Relaxed structures: P42/nmc HgI2(001) on Fm-3m Rb2SnCl6(100)

5 cells of HgI2(001) on 2 of Rb2SnCl6(100), with [2-10] along [001]; the film is strained by +1.8% and +1.8% in the plane and −2.3% along its normal. The learned potential PET-MAD placed the film on the substrate, for up to three pairs of terminations. DFT then relaxed up to 6 Å on each side of the interface, with the rest of the substrate held and the rest of the film rigid, and the same atoms of each slab alone.

The interface (48 Cl, 20 Hg, 40 I, 16 Rb and 8 Sn atoms), relaxed in r2SCAN+rVV10:
132
Lattice="7.087 7.087 0 -7.087 7.087 0 0 0 57.6" pbc="T T F"
Cl 3.537 3.537 6.523
Cl 3.537 10.624 6.523
Rb -3.552 7.089 6.939
Rb 3.535 7.089 6.939
Cl -5.264 5.269 9.021
Cl -1.821 5.269 9.013
Cl 1.823 5.269 9.021
Cl 5.266 5.269 9.013
Cl -5.267 8.897 9.025
Cl -1.821 8.895 9.018
Cl 1.82 8.897 9.025
Cl 5.266 8.895 9.018
Sn -3.542 10.626 8.989
Sn 3.545 10.626 8.989
Cl -3.538 3.543 11.439
Cl -3.538 10.63 11.439
Rb 0.003 3.543 11.51
Rb 0.003 10.63 11.51
Rb -3.541 7.085 11.582
Cl -0.002 7.086 11.606
Rb 3.546 7.085 11.582
Cl 7.085 7.086 11.606
Sn 0 0 14.053
Cl -1.728 1.728 14.053
Cl 1.728 1.728 14.053
Cl -5.359 5.359 14.053
Cl -1.728 5.359 14.053
Cl 1.728 5.359 14.053
Cl 5.359 5.359 14.053
Sn 0 7.087 14.053
Cl -1.728 8.815 14.053
Cl 1.728 8.815 14.053
Cl 0 0 16.496
Cl 0 7.087 16.496
Cl -3.543 3.543 16.621
Rb 0 3.543 16.558
Cl 3.543 3.543 16.621
Rb -3.543 7.087 16.558
Rb 3.543 7.087 16.558
Rb 0 10.631 16.558
Cl -1.816 1.816 19.064
Cl 1.816 1.816 19.064
Sn -3.543 3.543 19.064
Sn 3.543 3.543 19.064
Cl -5.271 5.271 19.064
Cl -1.816 5.271 19.064
Cl 1.816 5.271 19.064
Cl 5.271 5.271 19.064
Cl -1.816 8.903 19.064
Cl 1.816 8.903 19.064
Rb 0 3.542 21.517
Cl -3.525 10.627 21.506
Cl 3.528 10.635 21.506
Rb -3.541 7.086 21.613
Rb 3.547 7.085 21.599
Rb 0.002 10.631 21.57
Cl -0.011 7.143 21.659
Cl 0.008 14.113 21.659
Cl 1.733 1.741 24.024
Cl -1.724 1.756 23.992
Cl -1.722 5.345 24.034
Cl 1.736 5.329 23.987
Sn -0.004 0.026 24.105
Cl 5.364 5.376 24.149
Sn 0.016 7.059 24.103
Cl 1.737 8.795 24.132
Cl -5.366 5.381 24.162
Cl -1.707 8.791 24.169
Rb 0.015 3.542 26.133
Rb 0.017 10.624 26.217
Cl -0.046 0.167 26.564
Cl 0.068 6.921 26.563
I 3.581 7.082 29.192
I 2.245 2.805 29.281
I -2.166 4.275 29.287
I 0.763 12.647 29.545
I -0.678 8.608 29.551
Hg 2.919 5.007 30.968
Hg 4.274 9.144 30.97
Hg -1.391 6.325 31.072
Hg -5.59 7.831 31.07
Hg 0.057 10.623 31.393
I -0.668 1.463 32.731
I 0.774 5.622 32.732
I -3.492 7.085 32.811
I 2.291 9.848 32.886
I -2.18 11.413 32.882
I 2.181 2.833 35.445
I -2.072 4.251 35.445
I 3.598 7.086 35.445
I -0.654 8.503 35.445
I 0.763 12.755 35.445
Hg 0.058 3.538 37.175
Hg -4.195 4.955 37.175
Hg 5.727 6.372 37.175
Hg 1.475 7.79 37.175
Hg -2.777 9.207 37.175
I -0.667 1.42 38.9
I 0.75 5.672 38.9
I -3.502 7.09 38.9
I 2.168 9.925 38.9
I -2.084 11.342 38.9
I 2.181 2.833 41.581
I -2.072 4.25 41.581
I 3.598 7.085 41.581
I -0.654 8.502 41.581
I 0.763 12.754 41.581
Hg 2.881 4.962 43.305
Hg -1.371 6.379 43.305
Hg -5.623 7.797 43.305
Hg 4.299 9.214 43.305
Hg 0.046 10.632 43.305
I -0.655 1.415 45.037
I 0.762 5.667 45.037
I -3.49 7.084 45.037
I 2.18 9.919 45.037
I -2.072 11.336 45.037
I 2.182 2.841 47.648
I -2.071 4.259 47.648
I 3.599 7.094 47.648
I -0.653 8.511 47.648
I 0.764 12.763 47.648
Hg 0.055 3.536 49.377
Hg -4.197 4.953 49.377
Hg 5.725 6.371 49.377
Hg 1.473 7.788 49.377
Hg -2.779 9.205 49.377
I -0.672 1.42 51.106
I 0.745 5.672 51.106
I -3.507 7.09 51.106
I 2.163 9.925 51.106
I -2.09 11.342 51.106

The strained slab of P42/nmc HgI2(001) alone (20 Hg and 40 I atoms), relaxed in r2SCAN+rVV10:
60
Lattice="7.087 7.087 0 -7.087 7.087 0 0 0 35.84" pbc="T T F"
I 2.172 2.83 7.061
I -2.079 4.247 7.062
I 3.589 7.082 7.063
I -0.662 8.498 7.064
I 0.755 12.752 7.063
Hg 2.894 4.949 8.79
Hg -1.357 6.367 8.79
Hg -5.609 7.785 8.789
Hg 4.312 9.202 8.79
Hg 0.058 10.621 8.79
I -0.65 1.409 10.521
I 0.767 5.665 10.519
I -3.485 7.082 10.518
I 2.184 9.916 10.518
I -2.069 11.335 10.518
I 2.183 2.824 13.118
I -2.069 4.242 13.118
I 3.601 7.077 13.118
I -0.652 8.494 13.118
I 0.766 12.746 13.118
Hg 0.06 3.528 14.848
Hg -4.192 4.946 14.848
Hg 5.73 6.363 14.848
Hg 1.478 7.78 14.848
Hg -2.775 9.198 14.848
I -0.664 1.411 16.573
I 0.753 5.663 16.573
I -3.499 7.08 16.573
I 2.171 9.915 16.573
I -2.082 11.333 16.573
I 2.183 2.823 19.255
I -2.069 4.241 19.255
I 3.601 7.075 19.255
I -0.651 8.493 19.255
I 0.766 12.745 19.255
Hg 2.884 4.953 20.978
Hg -1.368 6.37 20.978
Hg -5.621 7.787 20.978
Hg 4.301 9.205 20.978
Hg 0.049 10.622 20.978
I -0.652 1.405 22.71
I 0.765 5.657 22.71
I -3.487 7.075 22.71
I 2.182 9.91 22.71
I -2.07 11.327 22.71
I 2.184 2.832 25.321
I -2.068 4.25 25.321
I 3.602 7.084 25.321
I -0.651 8.502 25.321
I 0.767 12.754 25.321
Hg 0.058 3.526 27.05
Hg -4.194 4.944 27.05
Hg 5.728 6.361 27.05
Hg 1.475 7.779 27.05
Hg -2.777 9.196 27.05
I -0.67 1.411 28.779
I 0.748 5.663 28.779
I -3.505 7.08 28.779
I 2.165 9.915 28.779
I -2.087 11.333 28.779
